Relaxed structures from a DFT study of F on Se's site in free-standing monolayer GaSe

They can include metastable forms and reference structures, such as a clean host or a free molecule. Learned potentials proposed many of the starting structures, and made any amorphous part.

A slab (FGa72Se71, charge -1), relaxed in HSE06:
144
Lattice="22.6561 0 0 -11.328 19.6207 0 0 0 21" pbc="T T F"
Se 18.812 2.144 8.026
Se -1.891 5.526 8.026
Se -0.064 2.218 8.116
Se 16.984 5.455 8.141
Se 3.755 2.176 8.23
Se 7.538 2.177 8.193
Se 11.31 2.178 8.181
Se 15.074 2.177 8.163
Se 1.871 5.417 8.235
Se 5.646 5.451 8.209
Se 9.423 5.453 8.199
Se 13.2 5.454 8.171
Se -3.789 8.747 8.164
Se 0.007 8.729 8.184
Se 3.769 8.7 8.227
Se 7.541 8.723 8.214
Se 11.314 8.729 8.196
Se 15.093 8.733 8.171
Se -5.671 12.007 8.182
Se -1.886 11.999 8.186
Se 1.894 11.989 8.203
Se 5.665 11.99 8.226
Se 9.433 12 8.214
Se 13.206 12.005 8.2
Se -7.556 15.275 8.194
Se -3.776 15.264 8.195
Se 0.003 15.259 8.197
Se 3.78 15.256 8.203
Se 7.566 15.278 8.228
Se 11.319 15.277 8.21
Se -5.666 18.532 8.2
Se -1.891 18.529 8.195
Se 1.882 18.524 8.186
Se 5.66 18.52 8.184
Se -9.447 18.552 8.231
Se 9.46 18.563 8.235
Ga 7.548 -0.001 9.349
Ga 11.328 0.001 9.339
Ga 15.105 0.005 9.327
Ga 0.002 0.123 9.348
Ga 18.865 0.057 9.317
Ga 1.783 3.207 9.348
Ga 17.015 3.25 9.272
Ga 9.428 3.265 9.342
Ga 13.207 3.27 9.325
Ga 20.603 3.365 9.338
Ga -3.747 6.53 9.273
Ga -0.057 6.524 9.317
Ga 11.323 6.541 9.338
Ga 15.109 6.538 9.307
Ga -5.668 9.818 9.325
Ga -1.891 9.807 9.327
Ga 13.213 9.815 9.338
Ga -7.553 13.095 9.343
Ga -3.776 13.08 9.339
Ga 0 13.077 9.348
Ga -1.887 16.35 9.346
Ga -5.665 16.355 9.35
Ga 1.891 16.352 9.348
Ga 3.779 -0.001 9.378
Ga 5.65 3.267 9.358
Ga 3.746 6.51 9.38
Ga 7.534 6.536 9.359
Ga 1.876 9.806 9.358
Ga 5.651 9.803 9.373
Ga 9.432 9.816 9.359
Ga 3.771 13.083 9.364
Ga 7.552 13.097 9.373
Ga 11.323 13.099 9.359
Ga -9.444 16.365 9.359
Ga 5.661 16.363 9.358
Ga 9.451 16.393 9.38
Ga 17.072 3.253 11.734
Ga -3.72 6.478 11.734
Ga 11.339 0.002 11.795
Ga 15.119 0.014 11.783
Ga 18.891 0.081 11.782
Ga 0.049 0.172 11.822
Ga -1.532 3.06 11.783
Ga 1.773 3.143 11.822
Ga 5.67 3.261 11.809
Ga 9.445 3.263 11.798
Ga 13.23 3.268 11.779
Ga -0.064 6.488 11.781
Ga 3.729 6.474 11.836
Ga 7.537 6.536 11.815
Ga 11.331 6.538 11.794
Ga 15.12 6.531 11.761
Ga -5.654 9.799 11.779
Ga -1.893 9.79 11.783
Ga 1.871 9.792 11.812
Ga 5.646 9.795 11.83
Ga 9.434 9.814 11.815
Ga 13.22 9.81 11.794
Ga -7.543 13.081 11.799
Ga -3.772 13.07 11.796
Ga 0.001 13.071 11.805
Ga 3.771 13.083 11.82
Ga 7.556 13.105 11.83
Ga 11.325 13.097 11.815
Ga -5.657 16.348 11.807
Ga -1.881 16.346 11.802
Ga -9.43 16.353 11.81
Ga 1.896 16.354 11.805
Ga 5.671 16.375 11.811
Ga 9.474 16.426 11.837
Ga -7.543 19.616 11.836
Ga -3.77 19.616 11.807
F 0.89 1.671 12.794
Se 3.801 2.188 12.947
Se 11.34 2.183 12.943
Se 15.129 2.198 12.904
Se 18.932 2.224 12.906
Se -1.899 5.38 12.905
Se 1.809 5.357 12.949
Se 9.441 5.447 12.948
Se 17.009 5.44 12.879
Se 13.227 5.452 12.928
Se -3.778 8.689 12.904
Se -0.013 8.69 12.935
Se 11.33 8.72 12.95
Se 15.108 8.711 12.928
Se -5.66 11.979 12.943
Se -1.888 11.975 12.944
Se 13.219 11.992 12.949
Se -9.436 18.509 12.946
Se 1.901 18.538 12.944
Se 5.682 18.557 12.936
Se 9.481 18.647 12.949
Se 7.568 2.175 12.958
Se 5.659 5.438 12.974
Se 3.751 8.685 12.967
Se 7.549 8.717 12.97
Se 1.884 11.981 12.964
Se 5.662 11.992 12.969
Se 9.442 11.995 12.97
Se -7.54 15.251 12.958
Se -3.766 15.25 12.951
Se 0.007 15.256 12.953
Se 3.782 15.268 12.964
Se 7.57 15.301 12.967
Se 11.336 15.272 12.974
Se -5.642 18.518 12.97
Se -1.874 18.528 12.951

A slab (FGa72Se71, charge -1), relaxed in HSE06:
144
Lattice="22.6561 0 0 -11.328 19.6207 0 0 0 21" pbc="T T F"
Se -9.37 18.494 8.042
Se -0.041 2.14 8.083
Se 16.972 5.458 8.149
Se -3.774 8.733 8.133
Se 15.088 8.72 8.143
Se -5.651 11.985 8.126
Se 13.208 11.982 8.135
Se -7.521 15.235 8.117
Se -3.744 15.252 8.142
Se 11.33 15.254 8.13
Se -5.635 18.518 8.147
Se 9.425 18.516 8.063
Se 3.732 2.157 8.196
Se 7.524 2.175 8.19
Se 11.315 2.181 8.176
Se 15.1 2.19 8.168
Se 18.878 2.207 8.162
Se 1.857 5.408 8.233
Se 5.622 5.427 8.201
Se 9.406 5.439 8.183
Se 13.189 5.448 8.163
Se -1.895 5.468 8.164
Se 0.007 8.713 8.171
Se 3.761 8.689 8.2
Se 7.524 8.699 8.189
Se 11.302 8.71 8.163
Se -1.866 11.987 8.154
Se 1.905 11.984 8.174
Se 5.665 11.976 8.184
Se 9.426 11.978 8.161
Se 0.028 15.261 8.161
Se 3.796 15.262 8.166
Se 7.563 15.256 8.169
Se -1.866 18.53 8.161
Se 1.908 18.537 8.168
Se 5.678 18.543 8.157
Ga -9.414 16.355 9.246
Ga 15.127 0.008 9.318
Ga 18.924 0.008 9.282
Ga -1.845 3.261 9.283
Ga 9.413 3.258 9.334
Ga 13.207 3.27 9.321
Ga 16.994 3.282 9.315
Ga 7.507 6.514 9.344
Ga 11.297 6.532 9.321
Ga 15.085 6.543 9.301
Ga 18.866 6.556 9.291
Ga -5.666 9.81 9.283
Ga -1.879 9.803 9.307
Ga 1.884 9.801 9.34
Ga 5.638 9.793 9.345
Ga 9.414 9.801 9.322
Ga 13.198 9.809 9.296
Ga -7.544 13.068 9.276
Ga -3.762 13.072 9.29
Ga 0.018 13.078 9.314
Ga 3.785 13.083 9.327
Ga 7.551 13.083 9.325
Ga 11.323 13.083 9.29
Ga -5.644 16.338 9.284
Ga -1.866 16.347 9.306
Ga 1.912 16.354 9.317
Ga 5.684 16.364 9.314
Ga 9.459 16.39 9.286
Ga 11.362 19.53 9.255
Ga -7.552 19.584 9.311
Ga -3.766 19.606 9.317
Ga 0.015 19.618 9.321
Ga 1.796 3.212 9.403
Ga 5.605 3.24 9.351
Ga -0.015 6.541 9.367
Ga 3.736 6.507 9.39
Ga 18.991 0.049 11.74
Ga 0.332 0.2 11.694
Ga -1.962 3.468 11.747
Ga 18.829 6.617 11.743
Ga 16.977 9.831 11.738
Ga -7.543 13.066 11.729
Ga -3.761 13.071 11.746
Ga 11.321 13.092 11.745
Ga -9.398 16.329 11.703
Ga -5.635 16.321 11.74
Ga 9.523 16.486 11.745
Ga 15.157 0.014 11.773
Ga 1.454 2.529 11.772
Ga 5.557 3.226 11.807
Ga 9.406 3.254 11.79
Ga 13.212 3.272 11.777
Ga 17.002 3.299 11.772
Ga 3.648 6.438 11.844
Ga 0.029 6.512 11.826
Ga 7.491 6.507 11.801
Ga 11.293 6.533 11.776
Ga 15.075 6.55 11.756
Ga -1.876 9.808 11.765
Ga 1.885 9.803 11.798
Ga 5.63 9.792 11.802
Ga 9.412 9.805 11.778
Ga 13.194 9.815 11.752
Ga 0.022 13.083 11.77
Ga 3.795 13.095 11.783
Ga 7.57 13.117 11.781
Ga -1.86 16.347 11.763
Ga 1.924 16.359 11.774
Ga 5.711 16.385 11.769
Ga -7.505 19.552 11.783
Ga -3.753 19.604 11.772
Ga 0.029 19.618 11.777
F -0.38 3.03 12.663
Se 9.63 18.708 12.838
Se 3.692 2.087 12.935
Se 7.517 2.156 12.927
Se 11.325 2.177 12.928
Se 15.117 2.197 12.923
Se 18.916 2.227 12.911
Se 1.802 5.272 12.879
Se 9.412 5.439 12.936
Se 13.195 5.457 12.92
Se 16.965 5.486 12.909
Se -1.986 5.584 12.94
Se -0.008 8.735 12.942
Se 3.749 8.69 12.947
Se 7.532 8.705 12.938
Se 11.313 8.721 12.917
Se 15.089 8.736 12.897
Se -3.807 8.775 12.91
Se -5.662 11.995 12.896
Se -1.876 11.996 12.908
Se 1.905 12.004 12.931
Se 5.68 12.004 12.93
Se 9.446 11.995 12.919
Se 13.214 11.997 12.892
Se -7.524 15.224 12.878
Se -3.747 15.242 12.902
Se 0.03 15.266 12.919
Se 3.819 15.285 12.925
Se 7.623 15.329 12.895
Se 11.355 15.276 12.873
Se -9.36 18.423 12.916
Se -5.606 18.475 12.92
Se -1.853 18.521 12.923
Se 1.933 18.541 12.923
Se 5.749 18.574 12.901
Se 5.614 5.41 12.958

A slab (FGa72Se71, charge +1), relaxed in rev-vdW-DF2:
144
Lattice="22.7553 0 0 -11.3777 19.7067 0 0 0 21" pbc="T T F"
Se 0.01 2.184 7.992
Se 3.825 2.177 8.1
Se 18.928 2.183 8.111
Se -1.908 5.508 8.111
Se 1.904 5.489 8.113
Se 0.003 8.77 8.145
Se -9.454 18.59 8.101
Se -5.664 18.598 8.135
Se 5.68 18.603 8.145
Se 9.472 18.598 8.112
Se 7.595 2.188 8.162
Se 11.378 2.191 8.174
Se 15.161 2.191 8.164
Se 5.695 5.477 8.165
Se 9.48 5.476 8.178
Se 13.264 5.478 8.176
Se 17.048 5.485 8.156
Se -3.799 8.766 8.164
Se 3.798 8.755 8.178
Se 7.585 8.76 8.185
Se 11.372 8.762 8.185
Se 15.162 8.765 8.176
Se -5.69 12.042 8.174
Se -1.892 12.041 8.168
Se 1.904 12.041 8.172
Se 5.694 12.04 8.189
Se 9.48 12.042 8.185
Se 13.271 12.043 8.178
Se -7.579 15.32 8.162
Se -3.782 15.319 8.163
Se 0.009 15.322 8.171
Se 3.798 15.321 8.172
Se 7.591 15.325 8.178
Se 11.378 15.32 8.165
Se -1.883 18.607 8.163
Se 1.9 18.609 8.168
Ga -1.871 3.27 9.13
Ga 0.014 0.009 9.185
Ga 1.896 3.267 9.185
Ga 5.699 3.284 9.326
Ga 17.047 3.298 9.324
Ga 0.007 6.582 9.296
Ga 3.797 6.562 9.339
Ga 18.941 6.579 9.324
Ga -1.894 9.855 9.341
Ga 1.899 9.855 9.348
Ga -9.476 16.413 9.327
Ga -5.677 16.414 9.335
Ga -1.888 16.418 9.347
Ga 5.688 16.419 9.348
Ga 9.489 16.422 9.339
Ga -7.56 19.693 9.289
Ga -3.78 19.7 9.335
Ga 3.792 19.704 9.341
Ga 7.577 19.694 9.296
Ga 9.484 3.286 9.355
Ga 13.266 3.29 9.354
Ga 7.589 6.572 9.359
Ga 11.37 6.573 9.363
Ga 15.151 6.58 9.352
Ga 5.692 9.851 9.368
Ga 9.479 9.855 9.369
Ga 13.266 9.858 9.363
Ga 17.058 9.857 9.354
Ga -7.586 13.135 9.355
Ga -3.788 13.134 9.35
Ga 0.006 13.135 9.352
Ga 3.796 13.136 9.361
Ga 7.589 13.136 9.368
Ga 11.377 13.133 9.359
Ga 1.902 16.419 9.352
Ga 0.005 19.705 9.35
Ga 0.066 0.016 11.645
Ga 1.916 3.219 11.645
Ga 20.667 3.395 11.592
Ga -7.556 19.69 11.747
Ga 11.385 -0.002 11.809
Ga 15.18 -0.001 11.799
Ga 18.971 0.001 11.751
Ga 5.678 3.282 11.788
Ga 9.475 3.285 11.814
Ga 13.269 3.29 11.814
Ga 17.043 3.309 11.786
Ga 3.773 6.522 11.802
Ga 0.003 6.561 11.751
Ga 7.58 6.568 11.818
Ga 11.367 6.572 11.822
Ga 15.148 6.581 11.811
Ga 18.93 6.577 11.786
Ga -1.89 9.845 11.799
Ga 1.895 9.843 11.806
Ga 5.684 9.84 11.827
Ga 9.477 9.856 11.828
Ga 13.266 9.861 11.822
Ga 17.059 9.855 11.814
Ga -7.589 13.143 11.814
Ga -3.787 13.132 11.809
Ga 0.006 13.131 11.811
Ga 3.796 13.135 11.819
Ga 7.594 13.149 11.827
Ga 11.376 13.143 11.818
Ga -9.485 16.432 11.788
Ga -5.679 16.417 11.793
Ga -1.889 16.418 11.806
Ga 1.905 16.42 11.811
Ga 5.697 16.428 11.806
Ga 9.512 16.463 11.802
Ga -3.783 19.7 11.793
F 0.259 2.04 12.146
Se 3.73 2.167 12.933
Se 19.019 2.201 12.935
Se 1.825 5.347 12.926
Se -1.878 5.42 12.935
Se -9.493 18.678 12.932
Se 9.556 18.737 12.926
Se 7.561 2.182 12.977
Se 11.376 2.188 12.992
Se 15.188 2.191 12.984
Se 5.67 5.454 12.986
Se 9.471 5.469 13.001
Se 13.269 5.475 12.999
Se 17.061 5.477 12.984
Se -3.784 8.742 12.984
Se -0.001 8.719 12.972
Se 3.769 8.713 12.986
Se 7.579 8.751 13.008
Se 11.374 8.761 13.005
Se 15.167 8.762 12.999
Se -5.688 12.045 12.992
Se -1.891 12.028 12.987
Se 1.899 12.028 12.994
Se 5.691 12.042 13.001
Se 9.485 12.052 13.008
Se 13.273 12.054 13.001
Se -3.79 15.325 12.984
Se 0.007 15.323 12.989
Se 3.807 15.333 12.993
Se -7.59 15.352 12.978
Se 7.613 15.37 12.986
Se 11.386 15.354 12.986
Se -5.691 18.613 12.967
Se -1.893 18.611 12.984
Se 1.912 18.615 12.987
Se 5.723 18.632 12.972

A slab (FGa72Se71, net moment 1 μB), relaxed in rev-vdW-DF2:
144
Lattice="22.7553 0 0 -11.3777 19.7067 0 0 0 21" pbc="T T F"
Se -0.033 2.209 8.036
Se 18.916 2.167 8.049
Se -1.9 5.526 8.049
Se 3.805 2.179 8.097
Se 7.585 2.188 8.122
Se 11.371 2.189 8.124
Se 15.155 2.19 8.119
Se 1.889 5.474 8.122
Se 5.682 5.476 8.138
Se 9.473 5.477 8.134
Se 13.262 5.478 8.122
Se 17.057 5.48 8.106
Se -3.8 8.772 8.119
Se 0.004 8.765 8.126
Se 7.579 8.761 8.147
Se 11.368 8.764 8.136
Se 15.161 8.767 8.122
Se -5.691 12.049 8.124
Se -1.891 12.043 8.129
Se 1.904 12.04 8.139
Se 9.476 12.047 8.147
Se 13.267 12.049 8.134
Se -7.583 15.328 8.122
Se -3.784 15.322 8.124
Se 0.009 15.322 8.132
Se 3.799 15.322 8.139
Se 11.373 15.332 8.137
Se -9.466 18.607 8.097
Se -5.673 18.603 8.111
Se -1.887 18.607 8.124
Se 1.899 18.608 8.129
Se 5.686 18.605 8.126
Se 9.478 18.618 8.121
Se 3.791 8.748 8.155
Se 5.692 12.041 8.158
Se 7.594 15.335 8.155
Ga 0.01 0.043 9.218
Ga 1.864 3.254 9.218
Ga 20.797 3.32 9.228
Ga 11.383 0 9.305
Ga 15.171 0.003 9.304
Ga 18.952 0.018 9.29
Ga 5.688 3.28 9.299
Ga 9.479 3.284 9.307
Ga 13.266 3.287 9.303
Ga 17.065 3.284 9.278
Ga -3.793 6.571 9.278
Ga -0.021 6.569 9.29
Ga 3.78 6.553 9.325
Ga 7.58 6.569 9.319
Ga 11.372 6.572 9.309
Ga 15.164 6.573 9.294
Ga 5.684 9.849 9.334
Ga -1.899 9.851 9.304
Ga 1.892 9.853 9.321
Ga 9.476 9.856 9.323
Ga 13.269 9.857 9.309
Ga 17.06 9.859 9.303
Ga -7.585 13.14 9.306
Ga -3.79 13.133 9.305
Ga 0.004 13.134 9.314
Ga 3.792 13.138 9.327
Ga 7.587 13.144 9.334
Ga 11.375 13.142 9.319
Ga -9.478 16.425 9.299
Ga -5.68 16.416 9.297
Ga -1.889 16.418 9.305
Ga 1.902 16.421 9.314
Ga 5.687 16.426 9.32
Ga 9.489 16.441 9.324
Ga -7.57 19.698 9.28
Ga -3.783 19.702 9.297
Ga 0.092 0.018 11.679
Ga 18.973 0.044 11.75
Ga -1.833 3.249 11.723
Ga 1.927 3.196 11.679
Ga 17.079 3.288 11.739
Ga 18.966 6.557 11.739
Ga -7.553 19.688 11.739
Ga 11.388 0 11.764
Ga 15.181 0.009 11.763
Ga 5.696 3.276 11.758
Ga 9.482 3.282 11.765
Ga 13.271 3.286 11.761
Ga -0.032 6.538 11.75
Ga 3.757 6.516 11.786
Ga 7.576 6.566 11.777
Ga 11.372 6.571 11.768
Ga 15.164 6.573 11.751
Ga -1.898 9.84 11.763
Ga 1.888 9.84 11.777
Ga 5.678 9.84 11.793
Ga -5.691 9.855 11.761
Ga 9.476 9.857 11.782
Ga 13.27 9.857 11.767
Ga -7.582 13.139 11.764
Ga -3.788 13.129 11.764
Ga 0.005 13.13 11.772
Ga 3.793 13.138 11.784
Ga 11.376 13.147 11.777
Ga 7.592 13.155 11.793
Ga -9.471 16.421 11.758
Ga -5.675 16.412 11.755
Ga -1.887 16.417 11.763
Ga 1.905 16.422 11.772
Ga 5.696 16.437 11.777
Ga 9.51 16.479 11.785
Ga -3.777 19.7 11.755
F 0.559 1.867 12.375
Se 3.792 2.166 12.924
Se 7.586 2.18 12.94
Se 11.376 2.189 12.944
Se 15.173 2.199 12.93
Se 18.974 2.215 12.929
Se 1.829 5.356 12.921
Se -1.913 5.453 12.929
Se 9.476 5.47 12.948
Se 13.272 5.477 12.938
Se 17.064 5.476 12.916
Se -0.005 8.728 12.939
Se -3.799 8.752 12.93
Se 15.167 8.759 12.938
Se -5.689 12.045 12.944
Se -1.894 12.031 12.944
Se 13.275 12.05 12.947
Se -7.577 15.332 12.939
Se -3.784 15.321 12.94
Se 0.007 15.324 12.947
Se -9.461 18.623 12.924
Se -5.672 18.602 12.933
Se -1.886 18.608 12.94
Se 1.908 18.616 12.944
Se 5.713 18.632 12.939
Se 9.55 18.729 12.92
Se 5.678 5.455 12.952
Se 3.77 8.72 12.956
Se 7.582 8.753 12.964
Se 11.376 8.76 12.951
Se 1.896 12.033 12.958
Se 5.689 12.043 12.963
Se 9.485 12.049 12.964
Se 3.801 15.333 12.957
Se 11.389 15.346 12.951
Se 7.608 15.366 12.956

A slab (FGa72Se71, charge -1), relaxed in rev-vdW-DF2:
144
Lattice="22.7553 0 0 -11.3777 19.7067 0 0 0 21" pbc="T T F"
Se -9.421 18.605 8.038
Se -0.038 2.185 8.052
Se 3.781 2.159 8.118
Se 7.577 2.18 8.138
Se 11.37 2.188 8.132
Se 15.159 2.197 8.124
Se 18.952 2.218 8.12
Se 1.867 5.447 8.137
Se -1.92 5.489 8.117
Se 9.451 5.47 8.142
Se 13.243 5.479 8.122
Se 17.036 5.488 8.106
Se 0.002 8.749 8.131
Se -3.8 8.778 8.098
Se 11.35 8.762 8.132
Se 15.147 8.772 8.109
Se -5.683 12.049 8.099
Se -1.877 12.036 8.124
Se 1.913 12.032 8.141
Se 9.468 12.046 8.14
Se 13.261 12.053 8.112
Se -7.562 15.321 8.097
Se -3.76 15.316 8.112
Se 0.028 15.32 8.132
Se 3.813 15.325 8.139
Se 7.6 15.335 8.15
Se 11.378 15.343 8.112
Se -5.652 18.598 8.113
Se -1.866 18.604 8.125
Se 1.918 18.612 8.135
Se 5.703 18.623 8.127
Se 9.479 18.624 8.066
Se 5.657 5.454 8.152
Se 3.782 8.727 8.167
Se 7.561 8.748 8.156
Se 5.692 12.032 8.163
Ga 15.193 0.008 9.308
Ga 18.997 0.019 9.286
Ga 5.648 3.25 9.315
Ga -1.868 3.279 9.281
Ga 9.465 3.275 9.315
Ga 13.264 3.289 9.303
Ga 17.059 3.3 9.295
Ga 3.741 6.52 9.345
Ga 7.545 6.55 9.327
Ga -0.014 6.552 9.32
Ga 11.347 6.57 9.309
Ga 15.144 6.581 9.287
Ga 18.939 6.587 9.275
Ga -1.893 9.841 9.297
Ga 1.889 9.839 9.326
Ga 5.664 9.837 9.342
Ga 9.457 9.857 9.32
Ga 13.253 9.867 9.293
Ga 17.057 9.864 9.276
Ga -7.582 13.143 9.278
Ga -3.78 13.129 9.288
Ga 0.018 13.129 9.31
Ga 3.798 13.138 9.327
Ga 7.584 13.152 9.33
Ga 11.371 13.162 9.296
Ga -5.665 16.412 9.282
Ga -1.872 16.414 9.301
Ga 1.92 16.421 9.314
Ga 5.706 16.438 9.315
Ga -9.46 16.454 9.255
Ga 9.5 16.482 9.298
Ga -11.341 19.68 9.294
Ga -7.569 19.683 9.298
Ga -3.773 19.692 9.302
Ga 0.019 19.704 9.309
Ga 1.848 3.239 9.36
Ga 19.059 0.057 11.746
Ga 0.358 0.357 11.739
Ga 20.728 3.447 11.746
Ga 15.131 6.589 11.744
Ga 18.898 6.642 11.728
Ga 17.045 9.882 11.733
Ga -7.58 13.145 11.734
Ga -3.775 13.122 11.746
Ga -9.448 16.445 11.715
Ga -5.652 16.396 11.739
Ga 15.218 0.013 11.766
Ga 1.576 2.716 11.796
Ga 5.63 3.234 11.774
Ga 9.463 3.271 11.772
Ga 13.261 3.29 11.761
Ga 17.043 3.315 11.752
Ga 3.665 6.415 11.804
Ga -0.007 6.5 11.781
Ga 7.53 6.543 11.785
Ga 11.341 6.571 11.766
Ga -1.888 9.832 11.757
Ga 1.889 9.825 11.783
Ga 5.65 9.818 11.8
Ga 9.453 9.86 11.778
Ga 13.248 9.873 11.75
Ga 0.023 13.126 11.768
Ga 3.805 13.141 11.785
Ga 7.6 13.181 11.789
Ga 11.369 13.174 11.753
Ga -1.865 16.411 11.76
Ga 1.931 16.423 11.772
Ga 5.729 16.454 11.772
Ga 9.565 16.592 11.76
Ga -7.514 19.655 11.771
Ga -3.754 19.688 11.759
Ga 0.034 19.703 11.767
F -0.538 2.871 12.733
Se 7.578 2.166 12.939
Se 11.377 2.187 12.944
Se 15.161 2.208 12.938
Se 18.933 2.239 12.939
Se 1.776 5.208 12.881
Se 9.454 5.465 12.948
Se 13.247 5.485 12.934
Se 17.024 5.512 12.919
Se -2.008 5.591 12.946
Se -0.005 8.725 12.943
Se 3.749 8.676 12.95
Se -3.832 8.807 12.926
Se 11.361 8.767 12.939
Se 15.149 8.782 12.917
Se -1.882 12.028 12.93
Se -5.692 12.055 12.921
Se 9.488 12.059 12.949
Se 13.269 12.065 12.92
Se -7.562 15.318 12.905
Se -3.759 15.303 12.927
Se 0.031 15.32 12.942
Se 7.654 15.407 12.927
Se 11.406 15.371 12.911
Se -9.395 18.564 12.944
Se -5.616 18.562 12.938
Se -1.853 18.597 12.942
Se 1.94 18.617 12.942
Se 5.762 18.651 12.928
Se 9.68 18.838 12.861
Se 3.786 2.11 12.96
Se 5.644 5.426 12.958
Se 7.567 8.743 12.962
Se 1.909 12.03 12.954
Se 5.697 12.043 12.956
Se 3.83 15.34 12.952
